Relaxed structures: SbZr on amorphous HfO2

The learned potential PET-MAD made the oxide and the electrode by melting and quenching. DFT then relaxed the atoms toward forces of 0.1 eV/Å.

A periodic stack of oxide and electrode (Hf42O84Sb23Zr23), relaxed in r2SCAN:
172
Lattice="10.5 0 0 0 10.5 0 0 0 26.1346" pbc="T T T"
O 6.838 1.214 0.009
O 3.246 4.077 0.055
O 8.293 3.651 0.338
O 1.518 6.244 0.288
O 4.139 6.419 0.36
Hf 6.333 3.165 0.619
Hf 5.381 0.099 0.826
Hf 10.214 3.579 1.092
Hf 5.875 7.154 1.094
O 1.442 8.696 1.071
O 4.149 8.864 1.056
O 6.874 9.111 1.163
O 1.89 1.032 1.362
O 9.779 5.555 1.373
O 4.682 2.096 1.455
Hf 10.494 10.179 1.705
O 9.614 8.306 1.9
Hf 3.377 4.799 1.98
O 7.483 6.43 2.037
Hf 0.598 6.914 2.049
O 9.974 1.913 2.067
O 1.509 3.764 2.073
O 5.401 4.823 2.104
O 6.986 2.797 2.617
O 2.636 6.435 2.842
O 8.565 10.471 2.764
O 5.351 0.046 2.868
Hf 7.862 8.622 3.085
Hf 1.788 1.944 3.207
O 5.431 7.748 3.152
Hf 3.813 9.142 3.192
Hf 7.086 4.863 3.439
O 3.501 3.339 3.545
O 0.632 0.184 3.554
Hf 5.286 2.022 3.641
Hf 8.836 1.736 3.842
O 3.261 0.621 3.947
O 1.927 8.588 3.948
O 8.824 3.928 4.008
O 0.309 6.067 3.968
O 9.395 8.402 4.443
O 0.399 2.55 4.524
O 5.729 4.165 4.691
O 7.427 6.513 4.666
O 6.968 1.442 4.773
O 6.954 9.146 4.913
Hf 2.085 6.833 4.97
Hf 0.032 4.42 5.133
O 4.242 8.97 5.212
O 2.044 4.792 5.324
Hf 0.386 9.64 5.332
Hf 5.736 7.503 5.412
O 9.328 0.584 5.453
O 4.344 2.146 5.604
O 4.069 6.295 5.593
Hf 3.962 4.131 5.675
Hf 3.692 0.292 6.007
Hf 8.896 7.279 6.06
O 0.693 7.69 6.142
Hf 7.505 0.067 6.248
O 1.835 10.443 6.426
O 9.564 5.44 6.573
O 5.456 0.147 7.031
O 6.899 7.444 7.038
O 8.885 9.103 7.05
Sb 1.554 3.079 7.947
Sb 8.127 2.681 8.073
Sb 5.473 3.871 8.346
Zr 9.795 5.051 8.716
Zr 7.781 8.415 8.742
Zr 6.03 0.657 8.937
Zr 3.811 2.588 10.245
Sb 1.982 4.917 10.208
Sb 5.107 8.587 10.235
Sb 10.147 7.821 10.307
Zr 0.13 2.329 10.451
Sb 7.589 5.802 10.48
Sb 8.319 0.206 10.724
Sb 2.244 0.33 10.927
Zr 7.362 2.993 11.047
Zr 4.692 5.599 11.257
Zr 10.215 5.419 11.91
Zr 5.192 0.475 12.103
Zr 7.455 8.14 12.107
Zr 3.282 8.493 12.486
Zr 0.042 9.746 12.629
Zr 2.044 2.973 12.758
Sb 5.083 3.293 12.937
Sb 9.517 2.803 13.156
Sb 2.428 5.849 13.397
Zr 7.434 5.198 13.531
Sb 7.73 10.431 13.821
Sb 5.36 7.087 14.087
Sb 2.494 0.405 14.227
Sb 9.55 7.333 14.17
Zr 7.071 2.472 14.866
Zr 0.309 4.654 15.046
Zr 5.093 9.791 15.037
Zr 1.63 8.241 15.19
Zr 10.134 0.699 15.435
Zr 3.478 3.813 15.48
Sb 8.1 4.641 16.462
Zr 6.678 7.174 16.796
Sb 5.25 1.749 16.857
Sb 1.112 2.761 17.005
Sb 7.97 9.756 17.058
Zr 9.798 6.953 17.151
Sb 2.276 5.954 17.301
Zr 2.826 0.534 17.394
Sb 3.908 8.36 17.361
Sb 0.488 9.431 17.707
O 6.702 7.134 18.898
O 9.857 6.342 19.074
O 2.75 0.86 19.395
O 7.067 3.963 19.595
Hf 7.954 5.717 19.79
O 5.493 10.317 19.792
Hf 1.109 2.038 19.929
Hf 6.731 8.868 20.062
O 1.498 3.929 20.338
O 9.798 1.705 20.472
Hf 0.822 5.925 20.513
O 4.234 2.881 20.699
Hf 4.234 0.838 20.839
O 8.173 10.067 21.017
O 8.16 7.556 21.081
O 9.511 5.159 21.152
Hf 6.069 3.685 21.262
O 6.655 5.638 21.43
O 2.832 6.046 21.365
O 0.51 7.616 21.525
O 3.096 9.293 21.511
O 5.577 8.156 21.628
O 2.084 1.683 21.739
Hf 8.414 1.462 21.893
O 6.256 1.553 21.894
Hf 9.533 8.815 21.937
Hf 2.828 3.82 21.996
O 7.806 3.363 22.272
Hf 3.688 7.529 22.428
O 4.676 4.448 22.66
O 0.992 4.766 22.801
Hf 6.95 7.045 22.827
O 4.153 0.715 22.919
O 0.121 10.314 22.894
Hf 9.402 4.426 22.972
Hf 2.275 10.389 22.971
O 9.903 2.476 23.146
O 8.486 8.398 23.583
O 8.108 0.659 23.824
O 7.929 5.567 23.829
O 5.21 6.809 23.782
Hf 5.809 1.135 24.007
O 2.782 3.313 24.004
O 2.787 8.674 24.047
O 2.882 6.159 24.212
Hf 10.244 1.118 24.504
Hf 4.635 4.957 24.625
O 1.687 0.72 24.741
O 5.999 9.718 24.734
O 5.547 3.024 24.8
Hf 1.53 4.805 24.784
O 10.036 5.066 24.944
Hf 7.825 9.423 25.31
O 4.196 0.768 25.447
O 0.66 2.823 25.644
O 7.388 7.444 25.67
Hf 2.773 2.01 25.939
O 6.274 5.17 25.94
Hf 8.307 5.672 25.898
Hf 2.767 7.801 25.905
O 9.568 10.405 25.995

A periodic stack of oxide and electrode (Hf42O84Sb23Zr23), relaxed in r2SCAN:
172
Lattice="10.5 0 0 0 10.5 0 0 0 26.065" pbc="T T T"
O 5.993 3.439 0.071
Hf 1.302 3.542 0.068
O 5.042 9.172 0.142
O 9.922 7.033 0.35
O 7.739 8.822 0.403
Hf 1.564 10.483 0.485
Hf 5.255 5.342 0.697
O 3.557 6.872 0.707
O 10.034 10.108 0.697
Hf 8.347 3.335 0.819
O 7.565 5.172 0.936
Hf 1.44 6.79 0.92
O 6.003 1.024 1.143
Hf 4.276 2.439 1.109
Hf 8.008 7.113 1.376
O 1.124 4.957 1.643
O 2.316 2.707 1.709
O 10.195 2.741 1.716
O 5.983 7.004 1.709
O 2.764 9.362 1.846
Hf 4.505 8.397 2.046
O 4.727 4.263 2.274
O 1.144 0.428 2.48
Hf 9.698 0.815 2.63
O 7.928 2.371 2.6
O 0.835 7.573 2.639
O 4.517 1.886 3.044
O 8.745 7.619 3.097
O 8.04 10.273 3.063
Hf 6.372 1.036 3.201
O 5.311 9.728 3.213
Hf 1.162 3.472 3.256
Hf 1.654 9.223 3.65
O 3.623 7.875 3.865
O 10.12 4.68 4.035
O 2.584 4.927 3.975
O 7.404 5.154 3.998
Hf 4.271 3.648 4.214
O 10.021 2.075 4.31
Hf 10.174 6.659 4.252
O 10.255 9.95 4.383
O 2.476 2.535 4.561
O 6.366 2.687 4.624
Hf 8.376 3.518 4.605
Hf 8.095 9.015 4.794
O 2.819 10.175 4.97
O 6.546 0.07 5.117
O 1.283 7.521 5.071
O 4.9 5.382 5.215
O 6.369 7.95 5.181
Hf 3.049 6.439 5.274
Hf 4.754 9.258 5.251
O 8.789 7.176 5.567
Hf 6.877 6.024 5.67
Hf 9.84 0.826 6.094
Hf 2.888 1.347 6.192
O 8.275 2.122 6.306
O 4.408 2.773 6.261
O 8.267 4.628 6.334
Hf 6.145 1.613 6.44
O 8.669 9.832 6.469
O 4.61 0.232 6.642
O 3.958 7.822 6.555
O 1.01 1.633 6.797
Sb 1.8 5.111 7.57
Zr 7.976 3.624 8.11
Zr 4.243 3.673 8.27
Zr 3.631 7.4 8.557
Sb 1.505 9.48 8.688
Zr 1.26 2.36 8.8
Sb 6.111 5.765 8.861
Sb 6.154 1.666 9.248
Zr 0.493 6.88 9.397
Sb 9.395 1.164 9.605
Zr 3.56 0.501 10.066
Sb 5.496 8.754 10.162
Sb 9.412 4.52 10.51
Sb 9.224 8.617 10.771
Sb 3.022 3.372 10.92
Zr 7.312 0.126 11.417
Zr 6.416 3.593 11.382
Sb 2.302 6.732 11.727
Zr 0.44 2.32 12.068
Sb 1.765 10.035 12.163
Zr 10.077 6.528 12.666
Zr 4.436 8.826 12.85
Sb 4.946 1.28 12.964
Sb 5.189 5.621 12.987
Sb 8.205 2.166 13.351
Sb 7.57 8.035 13.353
Zr 9.753 10.041 13.434
Zr 2.275 4.391 13.703
Zr 7.8 4.972 14.4
Zr 2.396 1.051 14.496
Zr 1.749 7.973 14.538
Zr 5.046 3.474 14.886
Zr 6.795 10.467 14.972
Zr 10.346 2.605 15.302
Sb 0.049 5.551 15.405
Zr 5.699 7.26 15.376
Zr 9.012 7.899 15.882
Sb 3.939 9.487 16.019
Sb 3.338 5.773 16.09
Sb 0.155 10.21 16.188
Sb 2.589 2.933 16.724
Sb 7.353 2.852 16.679
Zr 4.961 1.345 17.357
Sb 7.238 6.074 17.49
Sb 6.943 9.179 17.734
Zr 4.444 7.473 18.401
O 2.337 7.44 19.007
O 1.71 0.181 19.187
O 4.812 1.262 19.422
O 4.24 5.484 19.419
O 9.739 7.953 19.61
Hf 1.167 8.893 19.799
Hf 6.122 5.073 20.034
Hf 2.351 5.747 20.233
O 8.235 0.728 20.256
O 2.35 3.023 20.325
O 0.558 4.898 20.256
O 4.705 8.091 20.298
Hf 2.925 1.145 20.38
O 6.586 3.25 20.638
O 8.247 5.117 20.552
Hf 8.483 9.304 20.683
Hf 6.408 1.21 20.835
Hf 9.768 6.403 20.952
O 1.21 7.218 21.312
O 2.597 9.449 21.256
O 6.554 9.726 21.411
O 10.402 9.509 21.494
O 5.769 5.832 21.772
O 4.513 0.796 21.901
Hf 8.334 3.631 21.926
O 8.183 7.501 21.9
Hf 4.641 9.191 21.899
Hf 1.268 3.38 21.985
O 2.62 4.949 22.092
O 2.031 1.463 22.277
O 9.931 2.433 22.535
O 9.987 5.002 22.623
O 7.319 1.964 22.65
Hf 1.391 8.765 22.902
Hf 6.733 6.72 23.228
O 4.496 3.283 23.522
O 7.444 4.506 23.497
O 2.852 7.14 23.505
O 5.514 8.312 23.539
O 3.242 9.739 23.728
Hf 3.452 1.437 23.751
O 10.473 7.587 23.785
O 1.972 3.315 24.001
Hf 3.219 5.06 24.022
O 0.329 10.104 24.135
Hf 9.636 1.248 24.176
Hf 6.306 2.861 24.191
O 8.255 10.161 24.33
O 5.463 1 24.441
Hf 9.842 5.776 24.495
O 5.049 6.045 24.73
O 8.139 6.897 24.69
Hf 3.853 8.098 24.928
O 1.392 5.557 25.149
Hf 9.498 8.8 25.204
O 8.03 1.953 25.406
O 0.552 1.693 25.52
O 9.765 4.069 25.578
O 1.807 8.577 25.704
Hf 6.597 10.381 25.692
O 3.151 1.207 25.809
O 3.5 4.151 25.978

A periodic stack of oxide and electrode (Hf42O84Sb23Zr23), relaxed in r2SCAN:
172
Lattice="10.5 0 0 0 10.5 0 0 0 26.4075" pbc="T T T"
Hf 6.078 1.909 0.008
Hf 3.556 9.452 0.136
Hf 5.867 6.82 0.226
Hf 0.985 1.219 0.306
O 10.204 8.291 0.324
O 5.072 0.221 0.737
O 1.84 5.588 0.747
O 7.254 8.651 0.888
O 9.802 4.985 1.049
O 7.554 0.827 1.206
O 7.155 5.474 1.201
O 4.314 5.571 1.28
O 2.088 8.205 1.264
O 2.491 0.345 1.396
O 5.468 2.952 1.544
O 4.67 8.184 1.559
O 10.027 10.471 1.616
O 0.056 2.452 1.705
Hf 1.098 4.173 2.026
Hf 6.226 9.773 2.203
O 2.661 2.809 2.339
Hf 0.284 8.689 2.444
Hf 8.881 1.476 2.6
Hf 8.511 5.416 2.576
Hf 3.214 7.013 2.573
O 9.207 7.314 2.802
Hf 4.388 3.9 2.888
O 8.252 3.364 3.083
O 2.595 5.119 3.249
Hf 2.982 0.964 3.331
O 1.356 7.286 3.506
O 7.413 0.358 3.636
O 10.432 4.727 3.554
O 6.565 8.263 3.647
O 1.572 10.044 3.646
O 4.542 10.167 3.569
O 5.264 5.058 4.222
O 9.701 9.358 4.231
O 4.415 2.396 4.31
O 3.962 7.457 4.43
O 9.518 1.617 4.609
O 8.123 5.573 4.635
Hf 8.559 7.725 4.75
Hf 0.968 5.855 4.902
Hf 8.838 3.658 5.045
O 1.783 1.753 5.069
Hf 5.388 8.944 5.102
Hf 0.53 0.107 5.307
Hf 7.832 0.448 5.622
O 10.167 7.041 5.692
Hf 4.454 5.858 5.815
O 5.749 0.401 5.942
O 7.405 2.54 5.898
O 2.586 5.018 5.889
O 7.391 8.952 5.874
O 0.065 4.115 5.982
Hf 5.306 2.401 6.132
Hf 1.797 3.157 6.58
O 9.463 0.012 6.75
O 5.154 7.587 6.694
O 1.432 9.777 6.826
O 5.431 4.41 6.887
O 3.56 2.337 7.074
Zr 0.12 9.819 8.316
Zr 5.39 7.772 8.763
Sb 2.68 5.388 8.948
Sb 0.532 2.1 9.015
Zr 5.528 4.665 8.982
Sb 10.463 7.011 8.977
Sb 6.415 1.607 9.107
Zr 3.526 2.506 9.273
Sb 7.905 8.969 9.443
Sb 4.11 10.049 10.013
Sb 7.812 3.811 10.402
Zr 0.153 4.634 10.568
Zr 2.391 7.733 10.699
Zr 8.812 0.946 10.825
Sb 5.083 6.546 11.352
Zr 2.153 1.273 11.498
Sb 0.308 9.496 11.628
Zr 3.105 4.349 11.739
Zr 5.414 1.791 11.924
Zr 6.346 9.062 11.999
Sb 8.729 6.26 12.211
Sb 1.264 6.565 13.028
Sb 0.581 3.34 13.141
Zr 8.162 3.565 13.335
Sb 7.909 0.7 13.55
Sb 5.218 4.137 13.668
Sb 3.727 0.037 13.796
Zr 9.174 8.655 13.888
Zr 3.91 6.767 14.067
Zr 0.665 0.498 14.195
Zr 6.874 6.481 14.356
Zr 2.832 2.762 14.838
Zr 6.168 9.414 15
Zr 10.003 5.818 15.294
Zr 5.918 1.906 15.413
Sb 7.822 4.029 16.234
Sb 0.596 8.738 16.202
Zr 8.744 0.35 16.467
Zr 4.786 4.785 16.534
Sb 2.044 5.278 16.538
Sb 8.156 7.878 16.742
Zr 3.281 10.199 16.715
Sb 0.861 1.675 16.822
Sb 4.917 7.531 16.792
Sb 6.113 0.214 17.727
Sb 4.082 2.33 17.658
O 2.818 9.765 18.845
Hf 0.778 10.019 18.969
O 0.793 8.232 19.831
O 9.428 10.358 19.801
O 9.129 3.541 19.911
O 4.204 7.124 20.02
Hf 4.329 9.404 20.057
O 1.043 1.297 20.262
O 3 3.778 20.297
O 6.318 8.846 20.351
O 7.526 1.34 20.506
O 7.377 6.188 20.569
O 4.293 0.882 20.676
Hf 9.57 1.828 20.755
Hf 3.201 5.591 20.866
Hf 2.663 2.067 21.216
Hf 7.97 9.85 21.163
Hf 8.181 4.547 21.303
Hf 5.858 7.085 21.29
O 6.334 3.736 21.395
Hf 0.249 7.464 21.509
Hf 5.942 1.757 21.653
O 1.554 5.88 21.844
O 8.921 8.248 21.914
O 3.919 8.798 21.966
O 4.639 5.568 22.218
O 9.626 5.816 22.264
O 9.495 3.144 22.416
O 6.415 10.432 22.426
O 9.06 0.661 22.495
O 2.361 0.633 22.693
O 4.271 2.614 22.682
O 1.003 8.472 22.949
O 1.782 3.07 22.981
O 6.478 7.763 23.056
Hf 0.507 4.587 23.422
O 7.449 5.09 23.389
Hf 2.695 9.335 23.429
O 6.795 2.42 23.457
Hf 5.641 4.175 23.496
Hf 8.332 7.042 23.617
Hf 8.708 1.959 24.094
Hf 6.205 9.517 24.203
Hf 3.03 1.818 24.27
O 4.346 0.03 24.451
O 8.271 8.845 24.583
O 2.046 5.364 24.661
O 9.864 3.618 24.811
O 10.029 6.221 24.768
O 5.003 5.458 25.138
O 7.215 0.503 25.167
O 4.588 2.948 25.204
O 2.573 8.148 25.152
O 2.066 0.207 25.276
O 7.496 6.535 25.434
O 9.834 0.873 25.514
O 5.168 8.348 25.492
O 7.571 3.147 25.82
O 2.09 2.814 25.933
Hf 8.572 4.874 25.881
Hf 1.094 7.044 25.9
Hf 3.374 4.61 25.967
Hf 8.685 9.768 26.327
